Relaxed structures from a DFT study of interstitial H in amorphous In2O3

They can include metastable forms and reference structures, such as a clean host or a free molecule. Learned potentials proposed many of the starting structures, and made any amorphous part.

A periodic cell (HIn72O108, charge +1), relaxed in r2SCAN:
181
Lattice="13.4364 0 0 0 13.4364 0 0 0 13.4364" pbc="T T T"
O 2.814 11.679 0.005
O 12.647 11.986 0.115
O 1.99 3.777 0.234
O 11.12 4.037 0.207
O 12.394 1.673 0.424
O 8.459 2.146 0.446
O 6.372 7.612 0.442
In 2.241 9.05 0.379
In 7.329 9.668 0.375
In 6.845 3.502 0.635
O 11.086 7.058 0.638
O 0.213 9.417 0.648
O 1.813 7.032 0.812
In 13.303 3.792 0.997
O 9.371 13.033 1.091
O 8.018 5.288 1.173
O 5.556 10.677 1.216
In 13.158 7.19 1.404
O 10.737 10.451 1.351
In 2.682 13.198 1.433
In 10.366 5.311 1.623
O 6.664 0.48 1.694
In 3.697 3.879 1.696
In 10.056 8.541 1.857
O 4.458 5.838 1.959
In 12.758 10.793 2.016
O 8.057 10.39 2.2
O 3.258 1.796 2.295
O 5.723 3.256 2.327
In 6.457 6.479 2.26
In 8.68 1.217 2.382
O 12.559 5.401 2.446
O 2.982 8.921 2.37
O 1.007 0.134 2.531
In 12.415 0.914 2.468
In 6.618 12.053 2.599
O 0.001 2.772 2.827
O 11.962 8.556 2.778
O 10.594 1.866 2.939
O 2.037 4.639 2.907
In 2.765 6.598 2.949
O 8.576 7.531 2.904
In 9.819 11.667 2.888
In 4.751 9.714 2.96
O 4.315 12.759 2.958
O 11.804 12.425 3.075
In 5.2 1.394 3.186
O 0.893 7.576 3.437
O 9.904 4.811 3.481
O 5.794 8.046 3.64
In 1.681 1.8 3.737
O 0.538 10.977 3.73
O 8.381 12.909 3.676
O 7.916 2.251 4.063
In 0.217 4.566 4.093
O 6.809 5.569 4.143
In 7.705 9.207 4.065
In 1.716 9.383 4.091
O 9.678 10.004 4.232
O 6.166 10.784 4.189
In 10.219 3.101 4.612
In 8.853 6.166 4.624
In 12.411 7.735 4.601
O 3.543 10.238 4.746
O 4.715 2.706 4.932
O 5.966 0.265 4.982
O 0.151 0.913 4.983
In 6.723 3.682 5.053
O 3.372 6.244 5.102
In 4.537 12.094 5.054
In 13.123 12.354 5.097
O 1.621 3.26 5.335
In 8.013 0.559 5.436
In 5.557 6.774 5.47
O 12.099 3.758 5.571
O 13.41 6.131 5.555
O 10.649 6.956 5.644
O 7.813 7.81 5.641
O 11.134 12.331 5.765
O 8.798 4.337 5.877
O 12.573 9.408 5.859
In 10.725 10.355 5.932
O 9.766 1.63 6.109
In 3.465 4.194 6.06
O 1.797 8.736 6.124
O 3.45 13.386 6.343
In 13.398 2.304 6.525
O 5.536 4.873 6.474
In 5.043 1.306 6.647
In 1.586 6.754 6.814
In 3.765 9.471 6.76
In 11.739 5.574 6.949
O 8.403 12.641 6.945
O 6.933 2.387 6.955
O 5.052 11.172 6.982
O 4.902 7.846 7.127
In 9.233 7.782 7.239
O 0.21 11.941 7.168
In 10.448 0.015 7.375
In 0.558 9.92 7.439
In 8.973 3.02 7.549
O 9.837 9.715 7.626
O 4.095 2.787 7.777
O 2.578 5.234 7.81
O 12.238 1.122 7.853
In 6.881 11.706 8.006
O 7.624 6.821 8.148
O 10.925 3.875 8.162
O 13.335 6.136 8.242
O 2.572 10.486 8.212
In 3.569 12.335 8.223
O 0.972 2.79 8.278
In 5.965 3.915 8.325
O 10.356 6.446 8.424
O 5.455 13.384 8.569
H 10.639 4.612 8.742
O 1.958 7.961 8.719
O 9.675 1.433 8.929
In 6.097 7.884 8.898
O 6.78 9.827 8.912
O 12.78 9.425 9.042
In 13.327 13.058 9.004
O 2.035 0.038 9.137
O 8.084 4.176 9.116
In 2.735 2.042 9.172
O 11.043 12.255 9.166
In 0.845 4.53 9.363
In 10.88 10.152 9.433
O 5.16 5.42 9.511
In 3.306 6.368 9.511
In 11.595 2.395 9.667
In 8.702 6.188 9.768
O 7.941 12.088 9.812
In 0.148 7.646 9.897
O 4.386 8.134 10.05
O 5.986 2.715 10.182
In 2.839 9.55 10.183
O 9.392 8.899 10.291
In 9.463 13.342 10.339
O 12.981 1.113 10.517
O 12.595 4.063 10.471
In 5.792 0.588 10.562
O 2.686 3.599 10.619
O 1.506 6.096 10.633
O 3.778 11.418 10.571
In 7.8 10.211 10.71
O 3.728 1.045 10.929
In 8.074 3.013 10.877
O 7.028 7.126 10.991
O 0.475 12.073 10.984
O 10.134 2.986 11.221
In 5.059 4.335 11.345
O 12.128 7.223 11.271
In 2.429 12.81 11.34
O 7.825 0.966 11.355
O 1.195 9.045 11.368
O 9.653 6.069 11.631
O 11.274 10.229 11.697
In 11.66 5.231 11.881
O 3.966 6.027 12.004
In 10.486 8.19 11.987
O 6.25 9.73 11.995
O 10.661 0.141 12.053
In 5.198 7.767 12.057
In 13.301 10.424 12.139
O 7.086 4.414 12.166
In 13.049 0.281 12.392
In 2.871 2.386 12.373
O 5.746 12.905 12.357
O 3.719 9.192 12.484
In 1.952 5.68 12.643
In 4.717 11.1 12.628
O 8.419 11.32 12.585
In 7.916 6.439 12.823
O 1.739 0.703 12.913
In 10.434 2.1 13.094
In 10.454 11.72 13.125
O 4.7 3.216 13.151
O 13.345 5.472 13.172
In 7.621 13.326 13.201
O 8.938 8.388 13.374

A periodic cell (HIn72O108, charge +1), relaxed in HSE06:
181
Lattice="13.4364 0 0 0 13.4364 0 0 0 13.4364" pbc="T T T"
O 12.638 12.021 0.108
O 1.986 3.784 0.228
O 11.098 4.042 0.189
O 12.375 1.685 0.415
O 6.385 7.61 0.448
In 2.248 9.002 0.403
In 7.336 9.65 0.387
O 8.481 2.139 0.474
O 11.098 7.026 0.648
In 6.891 3.501 0.653
O 0.265 9.494 0.664
O 1.768 7.022 0.811
In 13.309 3.78 0.99
O 9.374 13.011 1.099
O 8.002 5.299 1.177
O 5.564 10.661 1.23
In 13.153 7.161 1.443
O 10.78 10.445 1.375
In 2.709 13.249 1.44
In 10.396 5.295 1.633
O 6.685 0.446 1.684
In 3.694 3.871 1.667
In 10.091 8.528 1.844
O 4.452 5.827 1.941
In 12.799 10.874 1.997
O 8.069 10.377 2.197
O 3.262 1.801 2.317
O 5.7 3.227 2.266
In 6.439 6.467 2.259
In 12.41 0.92 2.445
In 8.69 1.191 2.389
O 12.576 5.361 2.444
O 2.998 8.902 2.383
O 1.008 0.134 2.506
In 6.628 12.033 2.594
O 0.003 2.758 2.818
O 11.969 8.473 2.787
O 2.039 4.635 2.893
O 8.622 7.535 2.906
In 9.83 11.655 2.886
O 10.59 1.847 2.968
In 2.784 6.572 2.974
In 4.766 9.694 2.967
O 4.334 12.788 2.972
O 11.806 12.448 3.073
In 5.228 1.399 3.192
O 9.9 4.787 3.471
O 0.92 7.561 3.461
O 5.83 8.042 3.631
In 1.674 1.796 3.728
O 8.39 12.889 3.672
O 0.51 10.955 3.758
O 7.854 2.217 4.044
In 0.238 4.555 4.092
O 6.818 5.558 4.138
In 7.731 9.19 4.055
In 1.717 9.376 4.092
O 9.678 10.024 4.248
O 6.173 10.769 4.176
In 10.233 3.096 4.619
In 8.864 6.154 4.602
In 12.421 7.718 4.621
O 3.539 10.248 4.733
O 4.74 2.72 4.93
O 5.966 0.266 4.997
O 0.208 0.896 5.006
O 3.464 6.219 5.042
In 6.738 3.682 5.078
In 4.556 12.094 5.051
In 13.132 12.36 5.116
O 1.636 3.264 5.313
In 8.01 0.539 5.416
In 5.572 6.761 5.463
O 12.109 3.748 5.561
O 13.417 6.115 5.566
O 7.854 7.787 5.628
O 10.663 6.912 5.651
O 11.157 12.31 5.788
O 8.793 4.311 5.856
O 12.57 9.374 5.88
In 10.74 10.342 5.933
In 3.475 4.223 6.04
O 9.74 1.626 6.096
O 1.802 8.726 6.133
O 3.475 13.377 6.35
In 13.403 2.305 6.512
O 5.551 4.875 6.491
In 5.03 1.321 6.627
In 3.768 9.492 6.735
In 1.519 6.773 6.88
O 8.394 12.655 6.943
O 6.91 2.394 6.978
In 11.742 5.554 6.955
O 5.059 11.184 6.976
O 4.943 7.9 7.083
In 9.249 7.754 7.236
O 0.218 11.929 7.175
In 10.444 0.019 7.364
In 0.561 9.92 7.445
In 8.944 3.008 7.538
O 9.872 9.673 7.616
O 12.235 1.125 7.829
O 4.073 2.776 7.768
O 2.6 5.281 7.772
In 6.88 11.751 8.028
O 10.885 3.873 8.141
O 0.949 2.833 8.246
O 7.613 6.908 8.197
O 2.59 10.479 8.204
In 3.571 12.338 8.222
In 5.924 3.893 8.338
O 13.317 6.124 8.266
O 10.308 6.391 8.42
O 5.453 13.368 8.609
H 10.579 4.631 8.682
O 1.937 7.963 8.741
O 9.673 1.43 8.907
In 6.077 7.979 8.873
O 12.77 9.419 9.032
O 6.726 9.905 8.972
In 13.315 13.069 8.996
O 2.026 0.041 9.116
In 2.689 2.04 9.138
O 8.056 4.168 9.11
O 11.063 12.265 9.149
In 0.807 4.516 9.414
In 10.881 10.178 9.421
O 5.104 5.362 9.537
In 3.293 6.357 9.515
In 11.565 2.411 9.645
In 8.654 6.162 9.773
O 8.04 12.073 9.785
In 0.146 7.666 9.925
O 4.375 8.122 10.049
O 5.977 2.722 10.204
In 2.838 9.556 10.176
O 9.39 8.97 10.302
In 9.489 13.37 10.342
O 12.913 1.107 10.496
O 12.53 4.08 10.467
In 5.76 0.614 10.585
O 2.525 3.562 10.579
O 1.502 6.104 10.64
O 3.749 11.409 10.59
In 7.799 10.258 10.736
O 3.706 1.061 10.912
In 8.058 2.993 10.863
O 6.998 7.07 11.03
O 0.482 12.104 11.001
O 10.098 2.938 11.206
O 12.12 7.238 11.28
O 7.815 0.956 11.353
In 5.119 4.378 11.391
O 1.194 9.076 11.356
In 2.436 12.826 11.361
O 9.644 6.092 11.614
O 11.298 10.236 11.713
In 11.651 5.26 11.894
O 3.957 6.034 12.02
In 10.475 8.214 11.953
O 6.26 9.724 12.012
O 10.639 0.132 12.07
In 5.198 7.772 12.064
In 13.317 10.454 12.148
O 7.119 4.382 12.188
In 2.839 2.417 12.327
O 5.777 12.879 12.33
In 13.046 0.305 12.375
O 3.723 9.195 12.526
In 1.942 5.678 12.646
In 4.727 11.1 12.635
O 8.424 11.312 12.61
In 7.934 6.449 12.839
O 1.704 0.755 12.878
In 10.426 2.106 13.078
O 4.662 3.227 13.11
In 10.458 11.711 13.139
O 13.342 5.44 13.163
In 7.634 13.311 13.195
O 8.963 8.391 13.375
O 2.884 11.805 13.417

A periodic cell (HIn72O108, charge +1), relaxed in r2SCAN:
181
Lattice="13.4364 0 0 0 13.4364 0 0 0 13.4364" pbc="T T T"
O 12.617 11.98 0.07
O 1.979 3.767 0.201
O 11.154 4.044 0.205
O 2.732 11.458 0.291
O 12.395 1.673 0.389
In 7.299 9.635 0.402
O 8.471 2.154 0.452
O 6.368 7.643 0.486
In 2.244 9.187 0.51
In 6.863 3.522 0.617
O 11.084 7.055 0.598
O 0.173 9.41 0.629
O 1.84 7.105 0.833
In 13.33 3.822 1.024
O 8.05 5.328 1.07
O 9.344 13.005 1.089
O 10.726 10.443 1.32
O 5.552 10.681 1.28
In 13.172 7.21 1.413
In 2.653 13.143 1.5
In 10.332 5.321 1.593
O 6.661 0.459 1.705
In 3.705 3.876 1.67
In 10.045 8.535 1.824
O 4.473 5.824 1.944
In 12.748 10.766 2.014
In 6.482 6.476 2.236
O 8.079 10.346 2.21
O 3.247 1.796 2.285
O 5.732 3.245 2.296
In 12.405 0.904 2.414
In 8.686 1.204 2.375
O 0.972 0.158 2.543
O 12.527 5.433 2.471
O 3.014 8.875 2.458
In 6.646 12.037 2.628
O 13.408 2.779 2.84
O 2.003 4.655 2.847
O 11.948 8.567 2.767
O 10.603 1.831 2.934
In 2.776 6.606 2.925
O 8.608 7.518 2.914
In 9.825 11.647 2.883
In 4.78 9.694 3.016
O 4.295 12.759 2.975
O 11.814 12.403 3.053
In 5.198 1.387 3.165
O 9.832 4.732 3.414
O 0.882 7.578 3.457
In 1.679 1.831 3.728
O 5.849 8.038 3.665
O 0.58 10.976 3.712
O 8.399 12.895 3.679
O 7.912 2.229 4.043
In 0.214 4.59 4.096
O 6.823 5.557 4.11
In 7.737 9.177 4.1
In 1.729 9.367 4.154
O 6.205 10.773 4.222
O 9.686 10.012 4.276
In 10.242 3.085 4.593
In 8.873 6.127 4.601
In 12.399 7.708 4.589
O 3.581 10.196 4.806
O 4.723 2.711 4.905
O 5.965 0.244 4.952
O 0.251 0.914 5.035
In 6.743 3.671 5.027
In 4.541 12.069 5.046
O 3.432 6.243 5.057
In 13.184 12.372 5.078
O 1.633 3.311 5.319
In 8.001 0.555 5.433
In 5.574 6.765 5.459
O 12.1 3.745 5.586
O 13.409 6.122 5.582
O 10.655 6.896 5.568
O 7.832 7.752 5.696
O 12.621 9.39 5.846
O 11.193 12.37 5.752
O 8.795 4.328 5.857
In 10.806 10.396 5.926
In 3.497 4.218 6.027
O 9.771 1.613 6.07
O 1.86 8.706 6.158
O 3.444 13.389 6.293
In 0.003 2.329 6.53
O 5.594 4.868 6.465
In 5.051 1.298 6.608
In 1.57 6.727 6.844
In 3.852 9.395 6.84
O 6.944 2.345 6.912
O 8.406 12.629 6.937
In 11.78 5.506 7.014
O 5.066 11.159 6.976
O 5.059 7.8 7.205
In 9.354 7.854 7.156
O 0.224 11.933 7.173
In 10.445 0.028 7.354
In 0.619 9.913 7.447
In 9.005 2.999 7.514
O 9.852 9.816 7.623
O 4.107 2.789 7.729
O 12.219 1.177 7.825
O 2.672 5.252 7.783
In 6.884 11.663 7.972
In 3.548 12.345 8.143
O 2.626 10.477 8.237
O 1.001 2.808 8.29
In 5.948 3.885 8.307
O 10.725 4.067 8.291
O 13.433 6.039 8.278
O 10.779 6.854 8.323
O 5.406 13.383 8.537
O 8.141 7.097 8.653
O 1.949 7.973 8.694
O 9.662 1.431 8.905
O 6.782 9.791 8.945
O 8.022 4.131 9.045
O 12.791 9.428 9.007
In 13.286 13.114 8.97
O 2.017 0.058 9.078
In 2.777 2.057 9.14
In 6.234 7.718 9.058
O 11.009 12.293 9.163
In 9.488 5.647 9.406
In 10.935 10.203 9.396
In 0.898 4.499 9.463
O 5.213 5.463 9.483
In 3.332 6.411 9.475
In 11.545 2.518 9.608
H 8.864 8.352 9.731
O 7.8 12.209 9.817
In 0.148 7.635 9.859
O 4.384 8.154 10.039
O 5.944 2.702 10.159
In 2.85 9.551 10.233
O 9.305 9.023 10.322
In 9.427 13.375 10.329
In 5.792 0.541 10.537
O 12.905 1.158 10.483
O 2.713 3.594 10.611
O 12.633 4.06 10.559
O 1.551 6.127 10.653
O 3.737 11.431 10.679
In 8.014 3.015 10.846
In 7.611 10.366 10.765
O 3.726 1.059 10.88
O 0.418 12.102 10.942
O 6.848 7.282 11.114
O 10.072 3.024 11.193
In 2.37 12.867 11.189
In 5.035 4.345 11.325
O 12.144 7.242 11.262
O 1.131 9.07 11.288
O 7.792 0.984 11.375
O 9.696 6.067 11.481
O 11.236 10.21 11.63
In 11.715 5.271 11.94
O 10.626 0.154 12.043
O 3.974 6.01 12.042
In 10.498 8.166 11.997
O 7.059 4.41 12.135
In 5.112 7.805 12.141
O 6.154 9.825 12.091
In 13.28 10.424 12.113
In 13.021 0.286 12.345
In 2.88 2.356 12.377
O 5.699 12.918 12.38
O 3.623 9.199 12.486
O 8.404 11.341 12.56
In 1.98 5.739 12.678
In 7.9 6.429 12.663
In 4.618 11.139 12.731
O 1.788 0.608 12.891
In 10.431 2.13 13.053
O 4.695 3.204 13.133
In 10.434 11.728 13.109
O 13.38 5.53 13.231
In 7.588 13.336 13.211
O 8.927 8.381 13.323

A periodic cell (HIn72O108, charge +1), relaxed in HSE06:
181
Lattice="13.4364 0 0 0 13.4364 0 0 0 13.4364" pbc="T T T"
O 12.599 11.987 0.054
O 1.952 3.783 0.192
O 11.147 4.05 0.202
O 12.375 1.666 0.376
In 7.295 9.618 0.418
O 2.772 11.457 0.377
O 8.484 2.143 0.455
O 6.378 7.631 0.486
In 6.913 3.53 0.634
O 11.086 7.038 0.602
In 2.256 9.212 0.561
O 0.196 9.454 0.638
O 1.821 7.131 0.84
In 13.34 3.849 1.037
O 8.05 5.34 1.068
O 9.337 12.994 1.087
O 10.741 10.437 1.33
O 5.559 10.662 1.302
In 13.178 7.213 1.435
In 2.669 13.145 1.542
In 3.701 3.868 1.63
In 10.344 5.32 1.597
O 6.675 0.429 1.696
In 10.07 8.527 1.804
O 4.473 5.808 1.911
In 12.76 10.794 2.01
O 5.716 3.218 2.23
In 6.463 6.468 2.234
O 8.09 10.337 2.209
O 3.249 1.8 2.301
In 12.396 0.906 2.387
In 8.689 1.185 2.373
O 0.968 0.178 2.528
O 12.545 5.431 2.474
O 3.032 8.865 2.491
In 6.661 12.021 2.62
O 13.392 2.781 2.832
O 1.997 4.661 2.819
O 11.959 8.535 2.765
O 10.596 1.81 2.95
In 2.794 6.595 2.918
O 8.656 7.524 2.914
In 9.834 11.642 2.882
In 4.794 9.686 3.04
O 11.815 12.414 3.031
O 4.308 12.785 3.001
In 5.216 1.393 3.157
O 9.849 4.721 3.407
O 0.903 7.575 3.486
In 1.667 1.853 3.708
O 5.892 8.043 3.651
O 0.569 10.962 3.732
O 8.407 12.885 3.671
O 7.874 2.213 4.023
In 0.23 4.599 4.096
O 6.848 5.551 4.098
In 7.77 9.171 4.086
In 1.737 9.364 4.177
O 6.221 10.771 4.214
O 9.694 10.037 4.29
In 10.254 3.08 4.59
In 8.893 6.122 4.582
In 12.404 7.7 4.593
O 3.59 10.214 4.815
O 4.749 2.742 4.892
O 5.969 0.266 4.954
In 6.767 3.68 5.046
O 3.553 6.222 4.956
O 0.332 0.902 5.066
In 4.583 12.072 5.059
In 13.223 12.378 5.101
O 1.646 3.334 5.291
In 8.001 0.544 5.413
In 5.613 6.768 5.455
O 12.104 3.739 5.576
O 13.397 6.116 5.595
O 10.661 6.882 5.564
O 7.859 7.74 5.677
O 8.804 4.311 5.84
O 11.238 12.349 5.765
O 12.64 9.359 5.858
In 10.845 10.381 5.919
In 3.517 4.273 5.981
O 9.752 1.613 6.055
O 1.887 8.701 6.176
O 3.505 13.387 6.327
In 0.009 2.34 6.515
O 5.621 4.877 6.474
In 5.044 1.345 6.569
In 3.884 9.416 6.834
O 6.926 2.36 6.93
In 1.48 6.755 6.906
O 8.4 12.65 6.93
In 11.761 5.485 7.016
O 5.106 11.17 6.974
O 5.102 7.834 7.187
In 9.349 7.843 7.152
O 0.265 11.91 7.171
In 10.449 0.029 7.329
In 8.99 2.991 7.507
In 0.641 9.903 7.473
O 9.879 9.791 7.598
O 4.095 2.789 7.726
O 2.707 5.331 7.699
O 12.229 1.177 7.793
In 6.915 11.68 8.019
In 3.591 12.345 8.158
O 0.975 2.873 8.26
In 5.921 3.888 8.318
O 10.702 4.049 8.281
O 13.399 6.018 8.312
O 10.731 6.804 8.302
O 2.676 10.474 8.253
O 5.455 13.308 8.641
O 8.124 7.143 8.675
O 1.89 7.988 8.707
O 9.674 1.419 8.875
In 13.268 13.112 8.949
O 2.017 0.061 9.047
O 8.008 4.117 9.049
O 12.754 9.418 8.984
O 6.707 9.829 9.013
In 2.723 2.076 9.099
In 6.214 7.765 9.074
O 11.085 12.308 9.12
In 9.441 5.646 9.402
In 10.914 10.238 9.378
In 0.823 4.488 9.534
O 5.148 5.421 9.507
In 3.297 6.4 9.452
In 11.518 2.516 9.593
H 8.861 8.349 9.712
O 8.097 12.041 9.751
In 0.128 7.658 9.883
O 4.342 8.127 10.042
O 5.927 2.722 10.183
O 9.303 9.018 10.303
In 2.847 9.556 10.252
In 9.483 13.399 10.323
O 12.866 1.154 10.464
In 5.716 0.599 10.592
O 2.568 3.565 10.585
O 12.552 4.063 10.586
O 1.543 6.136 10.659
O 3.686 11.428 10.748
In 7.987 2.984 10.843
In 7.624 10.351 10.801
O 3.676 1.092 10.854
O 0.403 12.119 10.938
O 6.794 7.234 11.124
O 10.025 2.948 11.184
In 2.342 12.896 11.154
O 7.764 0.932 11.334
O 12.123 7.252 11.267
O 1.107 9.108 11.263
In 5.058 4.379 11.364
O 9.678 6.065 11.469
O 11.227 10.216 11.623
In 11.703 5.305 11.971
In 10.479 8.181 11.964
O 10.613 0.139 12.056
O 3.962 6.008 12.083
O 6.149 9.815 12.111
In 13.268 10.444 12.113
O 7.07 4.385 12.155
In 5.089 7.802 12.158
In 13.008 0.291 12.329
In 2.816 2.379 12.345
O 5.696 12.902 12.379
O 3.609 9.193 12.516
O 8.386 11.319 12.606
In 1.97 5.766 12.691
In 7.896 6.436 12.664
In 4.611 11.134 12.752
O 1.765 0.613 12.857
In 10.432 2.134 13.047
O 4.632 3.199 13.089
In 10.422 11.719 13.118
O 13.377 5.545 13.237
In 7.589 13.314 13.198
O 8.931 8.377 13.308

A periodic cell (HIn72O108, charge -1), relaxed in r2SCAN:
181
Lattice="13.4364 0 0 0 13.4364 0 0 0 13.4364" pbc="T T T"
O 1.872 3.805 0.101
O 12.631 12.089 0.114
O 12.507 1.828 0.225
In 7.3 9.751 0.33
O 2.755 11.489 0.308
O 11.014 4.074 0.375
O 6.345 7.696 0.412
In 2.262 9.285 0.505
O 0.183 9.498 0.611
O 11.019 7.228 0.68
In 7.204 3.601 0.795
O 1.817 7.205 0.763
In 13.316 3.739 0.918
O 10.214 0.456 1.095
O 8.115 5.524 1.1
O 5.594 10.771 1.218
In 13.139 7.33 1.378
In 2.685 13.201 1.5
In 3.741 3.862 1.559
O 10.664 10.793 1.639
O 6.879 0.442 1.723
H 8.743 3.064 1.84
In 10.318 5.509 1.768
O 4.513 5.834 1.845
In 10.002 8.788 1.91
In 12.811 10.83 2.047
In 12.272 0.954 2.234
O 5.732 3.233 2.155
In 6.51 6.522 2.233
O 8.094 10.078 2.243
O 0.923 0.349 2.328
O 3.29 1.853 2.276
O 3.088 8.9 2.416
In 8.831 1.332 2.481
In 6.983 11.947 2.493
O 1.967 4.694 2.695
O 13.291 2.895 2.816
O 12.379 5.832 2.789
In 2.827 6.611 2.849
O 12.009 8.787 2.756
O 8.757 7.469 2.99
In 4.848 9.753 2.95
O 4.278 12.854 2.966
In 5.321 1.409 3.165
O 12.094 12.512 3.181
O 10.702 1.669 3.418
O 0.971 7.598 3.395
O 9.767 4.7 3.512
In 1.642 1.899 3.611
O 5.873 8.055 3.63
In 10.227 11.759 3.611
O 8.564 12.905 3.643
O 0.759 11.028 3.68
O 7.617 2.097 4.071
In 0.262 4.65 4.065
O 6.872 5.554 4.13
In 7.761 9.12 4.149
O 6.284 10.833 4.13
In 1.772 9.348 4.174
In 12.429 7.513 4.385
O 9.727 9.898 4.405
In 10.34 3.159 4.759
In 8.928 6.162 4.761
O 3.663 10.19 4.771
O 4.755 2.719 4.912
O 3.554 6.147 4.905
O 5.964 0.199 5.002
In 4.601 12.059 4.992
O 0.485 0.875 5.057
In 6.782 3.685 5.125
In 13.278 12.371 5.081
O 1.653 3.36 5.242
In 5.595 6.723 5.425
In 7.96 0.527 5.462
O 10.761 6.906 5.519
O 0.052 6.102 5.6
O 12.138 3.812 5.656
O 11.179 12.031 5.652
O 7.791 7.765 5.779
O 12.858 9.167 5.773
In 3.514 4.241 6.006
O 8.806 4.259 5.954
In 11.008 9.932 6.027
O 9.717 1.556 6.101
O 2.005 8.651 6.157
O 3.499 13.315 6.312
In 0.003 2.326 6.448
O 5.598 4.85 6.534
In 5.028 1.301 6.586
In 3.935 9.394 6.79
In 1.491 6.748 6.924
O 6.912 2.315 7.007
In 11.669 5.611 7.023
O 5.19 11.091 6.984
O 8.41 12.612 6.964
O 0.238 11.8 7.108
O 4.938 7.682 7.151
In 10.489 13.33 7.237
In 0.689 9.808 7.476
O 12.269 1.004 7.592
In 8.999 2.881 7.62
O 9.791 9.891 7.61
O 4.079 2.771 7.737
In 8.813 8.079 7.662
O 2.654 5.298 7.785
In 7.018 11.488 8.017
In 3.615 12.301 8.148
O 0.854 2.904 8.226
O 2.693 10.439 8.215
O 10.719 4.039 8.338
O 13.293 6.086 8.335
O 10.472 6.861 8.257
In 5.968 3.853 8.382
O 7.753 6.457 8.383
O 7.034 9.333 8.558
O 5.503 13.242 8.556
O 1.804 8.013 8.738
O 1.977 0.016 8.947
O 9.789 1.303 8.889
O 12.675 9.421 8.944
In 13.257 13.046 8.868
In 2.595 2.091 9.018
In 6.04 7.386 8.958
O 11.119 12.25 9.054
O 8.021 3.9 9.208
In 9.371 5.563 9.421
In 0.709 4.518 9.514
O 5.13 5.418 9.548
In 10.815 10.221 9.456
In 3.204 6.331 9.586
In 11.484 2.497 9.677
O 8.239 11.519 9.789
In 0.026 7.695 9.911
O 4.315 8.117 10.008
O 9.503 8.77 10.199
In 2.798 9.553 10.221
In 9.429 13.175 10.225
O 12.96 1.175 10.348
O 5.858 2.749 10.287
In 5.582 0.633 10.459
O 2.487 3.634 10.495
In 7.662 9.611 10.551
O 3.699 11.456 10.621
O 3.557 1.133 10.706
O 12.562 4.028 10.721
O 1.409 6.165 10.699
O 7.657 0.684 10.941
O 0.366 12.106 10.89
O 6.885 7.499 11.034
In 7.954 2.859 11.052
In 2.307 12.89 11.084
O 10.061 2.999 11.246
O 1.068 9.154 11.288
O 12.144 7.198 11.386
In 5.05 4.38 11.458
O 9.634 6.042 11.494
O 11.148 10.315 11.774
O 10.653 0.097 11.892
O 3.885 6.073 11.976
In 10.506 8.223 11.987
O 6.228 9.999 11.968
In 11.573 5.241 12.056
In 5.079 7.848 12.114
In 13.197 10.504 12.14
In 12.992 0.321 12.241
In 2.71 2.4 12.238
O 7.013 4.538 12.248
O 3.639 9.275 12.442
O 5.388 13.142 12.38
In 1.869 5.782 12.697
In 7.895 6.524 12.652
In 4.615 11.216 12.673
O 1.742 0.608 12.775
O 4.477 3.164 13.048
In 7.303 0.12 13.055
O 8.137 2.081 13.1
In 10.382 2.066 13.093
O 8.897 8.511 13.248
O 8.293 11.754 13.328
O 13.257 5.579 13.386
In 10.404 12.002 13.369
